Relaxed surfaces of MnCo3ScTa (R3m)

Miller indices refer to the conventional cell with roughly a = 4.9 Å, c = 11.9 Å. A slab's termination, or an adsorbate's site, needn't be the most stable one. Unless it was free, the lattice is the bulk crystal's, which may come from another functional.

A (10-11) slab (9 Co, 3 Mn, 3 Sc and 3 Ta atoms, net moment 18 μB), relaxed in r2SCAN with the first 6 atoms held:
18
Lattice="4.8396 0 0 -2.3775 4.2153 0 0 0 25.3464" pbc="T T F"
Sc -1.143 3.494 11.43
Co 1.276 2.082 11.915
Ta 3.656 0.691 12.433
Co 1.276 0.661 13.916
Mn 0.104 2.766 13.906
Co 2.513 2.78 13.916
Sc 1.365 2.029 7.316
Co 3.756 0.633 7.948
Ta -1.088 3.462 8.578
Co 0.079 1.381 9.9
Mn 2.488 1.373 9.878
Co 1.298 3.468 9.9
Sc 3.686 0.674 15.399
Co -1.155 3.501 15.88
Ta 1.273 2.083 16.479
Co -1.023 2.003 17.652
Co 0.215 4.123 17.652
Mn -2.254 4.143 18.033

A (01-12) slab (9 Co, 3 Mn, 3 Sc and 3 Ta atoms, net moment 18.1 μB), relaxed in r2SCAN with the first 6 atoms held:
18
Lattice="4.8396 0 0 0 4.8817 0 0 0 24.3705" pbc="T T F"
Co 0.051 2.441 10.904
Mn 2.482 2.441 10.887
Ta 3.656 0 11.779
Co 1.276 1.227 12.613
Co 1.276 3.655 12.613
Sc 3.697 2.441 13.484
Mn 4.782 0 7.329
Co 2.263 0 7.666
Ta 1.317 2.441 8.421
Co 3.661 1.252 9.118
Co 3.661 3.63 9.118
Sc 1.208 0 10.023
Mn 0.112 0 14.328
Co 2.518 0 14.372
Ta 1.283 2.441 15.101
Co 3.75 1.285 16.017
Co 3.75 3.597 16.017
Sc 1.319 0 16.879

A (0001) slab (9 Co, 3 Mn, 3 Sc and 3 Ta atoms, net moment 17.7 μB), relaxed in r2SCAN with the first 6 atoms held:
18
Lattice="4.8817 0 0 -2.4409 4.2277 0 0 0 25.2417" pbc="T T F"
Co 1.227 0.709 11.384
Co 3.655 0.709 11.384
Co 2.441 2.811 11.384
Ta 0 2.818 12.897
Mn 0 0 13.332
Sc 2.441 1.409 13.858
Co 2.441 0.019 7.503
Co 1.237 2.105 7.503
Co 3.645 2.105 7.503
Ta 0 0 8.723
Mn 2.441 1.409 9.423
Sc 0 2.818 9.915
Co 0 1.397 15.368
Co -1.231 3.529 15.368
Co 1.231 3.529 15.368
Ta 2.441 1.409 16.674
Mn 0 2.818 17.38
Sc 0 0 17.906

A (02-21) slab (15 Co, 5 Mn, 5 Sc and 5 Ta atoms, net moment 29.3 μB), relaxed in r2SCAN with the first 11 atoms held:
30
Lattice="4.8817 0 0 -2.4409 7.9936 0 0 0 24.5334" pbc="T T F"
Co 2.441 1.433 10.582
Co -1.227 5.431 10.571
Co 1.227 5.431 10.571
Ta 0 2.923 10.841
Mn 0 7.224 11.611
Sc 2.441 3.62 12.398
Co 1.227 1.062 12.651
Co 3.655 1.062 12.651
Co 0 5.057 12.663
Ta 2.441 6.548 12.922
Mn 0 2.855 13.692
Mn 2.441 7.947 7.351
Sc 0 4.217 8.075
Co 1.212 1.72 8.551
Co 3.67 1.72 8.551
Co 2.441 5.886 8.561
Ta 0 7.22 8.872
Mn 2.441 3.602 9.533
Sc 0 0.001 10.335
Sc 0 7.268 14.418
Co 0 0.717 14.76
Co -1.215 4.67 14.768
Co 1.215 4.67 14.768
Ta 2.441 2.191 14.998
Mn 2.441 6.492 15.779
Co 1.332 0.304 16.65
Co 3.55 0.304 16.65
Co 2.441 4.101 16.728
Ta 0 5.661 16.748
Sc 0 2.671 16.886

A (10-14) slab (15 Co, 5 Mn, 5 Sc and 5 Ta atoms, net moment 28 μB), relaxed in r2SCAN with the first 12 atoms held:
30
Lattice="4.8817 0 0 0 6.8741 0 0 0 25.7816" pbc="T T F"
Mn 2.441 3.334 11.062
Co 0 6.788 11.073
Ta 2.441 0.774 12.318
Sc 0 2.479 12.299
Co 1.227 5.045 12.289
Co 3.655 5.045 12.289
Co 2.441 3.321 13.492
Mn 0 6.741 13.481
Co 1.214 1.578 14.709
Co 3.668 1.578 14.709
Ta 0 4.181 14.738
Sc 2.441 5.886 14.718
Sc 0 2.563 7.213
Co 1.206 5.044 7.69
Co 3.676 5.044 7.69
Ta 2.441 0.765 7.764
Co 2.441 3.32 8.548
Mn 0 0.02 8.582
Ta 0 4.139 9.825
Co 1.211 1.653 9.86
Co 3.671 1.653 9.86
Sc 2.441 5.882 9.957
Mn 2.441 3.286 15.909
Co 0 6.808 15.978
Ta 2.441 0.72 16.986
Co 1.263 5.029 17.069
Co 3.619 5.029 17.069
Sc 0 2.585 17.306
Co 2.441 2.95 18.161
Mn 0 6.72 18.417

A (01-15) slab (18 Co, 6 Mn, 6 Sc and 6 Ta atoms, net moment 35.6 μB), relaxed in r2SCAN with the first 12 atoms held:
36
Lattice="4.8817 0 0 2.4409 8.0701 0 0 0 26.5225" pbc="T T F"
Co 4.882 3.555 11.572
Sc 2.441 7.228 12.354
Co 1.214 1.72 12.597
Co 3.668 1.72 12.597
Mn 4.882 5.742 12.582
Ta 2.441 4.299 12.889
Co 4.882 7.934 13.633
Sc 4.882 3.537 14.415
Mn 2.441 2.051 14.643
Co 3.668 6.098 14.658
Co 6.095 6.098 14.658
Ta 4.882 0.608 14.95
Co 2.441 2.744 7.686
Sc 4.882 6.63 8.05
Mn 2.441 4.993 8.383
Co 1.195 0.974 8.517
Co 3.686 0.974 8.517
Ta 4.882 3.503 8.779
Co 2.441 7.228 9.456
Sc 2.441 2.834 10.294
Co 3.666 5.411 10.488
Co 6.097 5.411 10.488
Mn 4.882 1.349 10.57
Ta 4.882 7.901 10.796
Co 2.441 4.248 15.731
Sc 4.882 7.864 16.394
Mn 2.441 6.444 16.701
Co 1.22 2.448 16.775
Co 3.661 2.448 16.775
Ta 4.882 4.936 16.998
Co 4.882 0.571 17.802
Co 3.757 6.794 18.597
Co 6.006 6.794 18.597
Ta 2.441 1.331 18.68
Sc 2.441 4.404 18.803
Mn 4.882 2.767 18.918

A (11-23) slab (15 Co, 5 Mn, 5 Sc and 5 Ta atoms, net moment 29.6 μB), relaxed in r2SCAN with the first 12 atoms held:
30
Lattice="4.8396 0 0 -2.3775 8.089 0 0 0 24.4728" pbc="T T F"
Co -1.102 4.746 10.8
Ta 1.279 1.084 11.598
Co 3.738 2.549 11.832
Co 0.136 6.591 11.843
Mn 2.567 6.584 11.828
Sc 1.319 4.018 12.104
Co 3.738 0.327 12.875
Ta -1.099 4.754 13.672
Co 0.136 2.172 13.917
Mn 2.567 2.165 13.902
Co 1.36 6.219 13.906
Sc -1.059 7.687 14.178
Mn 0.11 7.389 7.598
Ta 3.74 1.842 7.725
Sc -1.167 4.798 7.719
Co 1.312 3.412 7.804
Co 2.442 7.302 7.926
Co 1.312 1.094 8.682
Ta 1.278 5.452 9.511
Co -1.079 6.949 9.737
Mn 0.098 2.923 9.757
Co 2.523 2.941 9.764
Sc 3.696 0.317 10.076
Co 1.336 3.997 14.966
Ta 3.725 0.383 15.637
Co 2.753 5.898 15.829
Co 1.313 1.838 15.952
Mn 0.273 5.879 16.072
Sc 3.632 3.325 16.401
Co -1.236 7.834 16.777

A (20-25) slab (21 Co, 7 Mn, 7 Sc and 7 Ta atoms, net moment 40.3 μB), relaxed in r2SCAN with the first 16 atoms held:
42
Lattice="4.8817 0 0 -2.4409 10.5622 0 0 0 25.6884" pbc="T T F"
Co 1.227 0.159 11.168
Co 3.655 0.159 11.168
Co 2.441 5.448 11.159
Sc 2.441 8.225 11.765
Mn 0 2.083 11.939
Ta 0 6.57 12.174
Co 1.214 4.03 12.742
Co 3.668 4.03 12.742
Co 0 9.319 12.734
Sc 2.441 1.534 13.34
Mn 2.441 5.954 13.514
Ta 2.441 10.441 13.749
Co 0 2.628 14.308
Co -1.227 7.901 14.317
Co 1.227 7.901 14.317
Sc 0 5.405 14.914
Ta 0 5.785 7.821
Co 0 8.334 8.045
Co 1.222 2.976 8.317
Co 3.66 2.976 8.317
Sc 2.441 0.397 8.368
Mn 2.441 4.972 8.753
Ta 2.441 9.045 8.999
Co 0 1.377 9.501
Co -1.23 6.853 9.616
Co 1.23 6.853 9.616
Sc 0 4.324 10.244
Mn 0 8.812 10.357
Ta 2.441 2.561 10.527
Mn 0 9.839 15.099
Ta 2.441 3.699 15.367
Co 1.266 1.243 15.897
Co 3.616 1.243 15.897
Co 2.441 6.603 15.93
Sc 2.441 9.536 16.644
Mn 0 3.122 16.674
Ta 0 7.624 16.692
Co 1.222 5.035 17.326
Co 3.659 5.035 17.326
Co 0 9.997 17.416
Sc 2.441 2.452 18.022
Mn 2.441 7.094 18.298

A (11-20) slab (15 Co, 5 Mn, 5 Sc and 5 Ta atoms, net moment 29.9 μB), relaxed in r2SCAN:
30
Lattice="4.8396 0 0 -0.0846 6.8735 0 0 0 27.1177" pbc="T T F"
Co 3.203 4.998 7.756
Sc 3.416 2.419 8.369
Mn 0.012 6.848 8.619
Ta 1.053 4.258 8.891
Co 2.389 6.868 8.907
Co 1.182 1.82 9.752
Co 3.648 5.141 9.937
Ta 3.735 1.01 11.048
Co -0.024 3.431 11.139
Mn 2.401 3.428 11.108
Sc 1.222 6.09 11.175
Co 1.243 1.735 12.322
Co 3.606 5.16 12.346
Mn 0.012 0.023 13.559
Co 2.452 0.061 13.559
Sc 3.639 2.581 13.559
Ta 1.234 4.327 13.559
Co 1.243 1.735 14.795
Co 3.606 5.16 14.772
Sc 1.222 6.09 15.942
Co -0.024 3.431 15.978
Mn 2.401 3.428 16.01
Ta 3.735 1.01 16.069
Co 3.648 5.141 17.181
Co 1.182 1.82 17.366
Ta 1.053 4.258 18.227
Co 2.389 6.868 18.211
Mn 0.012 6.848 18.499
Sc 3.416 2.419 18.749
Co 3.203 4.998 19.361

A (12-32) slab (21 Co, 7 Mn, 7 Sc and 7 Ta atoms, net moment 40.8 μB), relaxed in r2SCAN with the first 15 atoms held:
42
Lattice="6.8741 0 0 -3.3477 7.6582 0 0 0 25.3205" pbc="T T F"
Ta 4.359 4.971 10.936
Co 1.697 0.025 11.319
Co 0.033 3.858 11.31
Sc 2.598 2.696 11.701
Mn -0.014 1.575 12.078
Co 1.757 5.385 12.077
Ta 4.3 0.384 12.478
Co 5.164 3.096 12.861
Co 3.5 6.929 12.853
Sc -0.81 5.767 13.243
Co 1.697 0.798 13.619
Mn 3.453 4.646 13.62
Ta 0.893 3.455 14.021
Co 3.44 2.342 14.395
Co 1.757 6.167 14.403
Mn 0.074 0.072 7.302
Co 1.695 4.387 7.518
Ta 0.866 6.779 8.096
Sc -0.915 4.271 8.339
Co 3.471 5.553 8.441
Co 5.423 1.519 8.465
Mn 3.443 3.081 8.932
Co -1.61 6.948 8.914
Ta 0.926 1.905 9.413
Co 3.402 0.839 9.759
Co 1.687 4.571 9.752
Sc 2.693 7.305 10.215
Co 5.15 2.367 10.549
Mn 0.029 6.163 10.528
Sc 6.055 1.144 14.767
Mn 3.381 0.036 15.118
Co 5.169 3.815 15.166
Ta -2.455 6.524 15.506
Co -0.041 5.427 15.922
Co 1.774 1.672 16.033
Sc 2.308 4.615 16.573
Co 1.715 7.335 16.706
Ta 4.104 2.061 16.776
Mn -0.08 3.023 16.83
Co 0.268 0.467 17.198
Co -1.992 4.678 17.244
Sc -0.539 7.045 17.847

A (21-31) slab (21 Co, 7 Mn, 7 Sc and 7 Ta atoms, net moment 40.9 μB), relaxed in r2SCAN with the first 16 atoms held:
42
Lattice="4.8396 0 0 2.2929 10.5953 0 0 0 25.7871" pbc="T T F"
Co 3.564 4.168 11.198
Mn 2.273 9.457 11.203
Co 4.704 9.474 11.207
Sc 3.605 1.389 11.801
Co 5.942 7.51 12.003
Ta 1.183 3.074 12.2
Co 1.187 0.262 12.782
Co 2.326 5.567 12.791
Mn 4.735 5.55 12.787
Sc 3.521 8.077 13.385
Co 3.564 3.603 13.587
Ta 5.938 9.763 13.784
Mn 2.358 1.644 14.37
Co 4.788 1.66 14.374
Co 5.942 6.95 14.365
Sc 1.143 4.171 14.968
Ta 1.093 3.805 7.809
Mn 4.806 6.545 7.955
Co 1.175 1.208 8.177
Co 2.371 6.577 8.424
Sc 3.462 9.166 8.424
Co 3.583 4.628 8.763
Ta 3.647 0.399 9.103
Co 5.902 8.177 9.509
Mn 2.384 2.742 9.661
Co 4.776 2.727 9.656
Sc 5.973 5.286 10.264
Co 1.201 0.798 10.444
Ta 3.556 7.043 10.607
Co 3.465 10.287 15.143
Ta 3.55 5.902 15.409
Mn 2.266 8.327 15.926
Co 3.588 3.008 15.969
Co 4.655 8.306 15.951
Sc 3.506 0.026 16.759
Ta 1.035 1.873 16.767
Co 5.914 6.406 16.817
Co 2.352 4.544 17.342
Co 3.458 9.957 17.458
Mn 4.782 4.441 17.647
Co 3.142 2.405 18.064
Sc 3.525 7.132 18.102

A (10-17) slab (21 Co, 7 Mn, 7 Sc and 7 Ta atoms, net moment 41.9 μB), relaxed in r2SCAN with the first 15 atoms held:
42
Lattice="4.8817 0 0 -2.4409 10.6202 0 0 0 25.6509" pbc="T T F"
Mn 2.441 1.597 11.139
Co -1.214 6.91 11.158
Co 1.214 6.91 11.158
Ta 0 9.438 11.779
Co 0 4.958 11.936
Sc 0 0.482 12.148
Co 1.227 2.983 12.724
Co 3.655 2.983 12.724
Mn 2.441 8.29 12.705
Ta 2.441 5.511 13.345
Co 2.441 1.031 13.502
Sc 0 7.176 13.715
Mn 0 4.363 14.271
Co -1.227 9.677 14.29
Co 1.227 9.677 14.29
Sc 0 1.502 7.417
Mn 2.441 9.225 7.876
Co 1.209 3.963 8.285
Co 3.673 3.963 8.285
Co 2.441 2.05 8.736
Ta 2.441 6.577 8.853
Sc 0 8.348 8.906
Co 1.221 0.163 9.508
Co 3.661 0.163 9.508
Mn 0 5.601 9.545
Ta 0 2.673 10.114
Co 2.441 8.883 10.343
Sc 2.441 4.343 10.637
Ta 0 1.559 14.879
Sc 2.441 3.238 15.208
Co 2.441 7.777 15.161
Mn 2.441 0.416 15.851
Co -1.203 5.833 15.923
Co 1.203 5.833 15.923
Ta 0 8.288 16.325
Co 0 3.901 16.748
Sc 2.441 10.068 17.02
Co 1.248 1.958 17.224
Co 3.633 1.958 17.224
Ta 2.441 4.476 17.622
Mn 2.441 7.277 17.643
Co 0 10.14 17.957
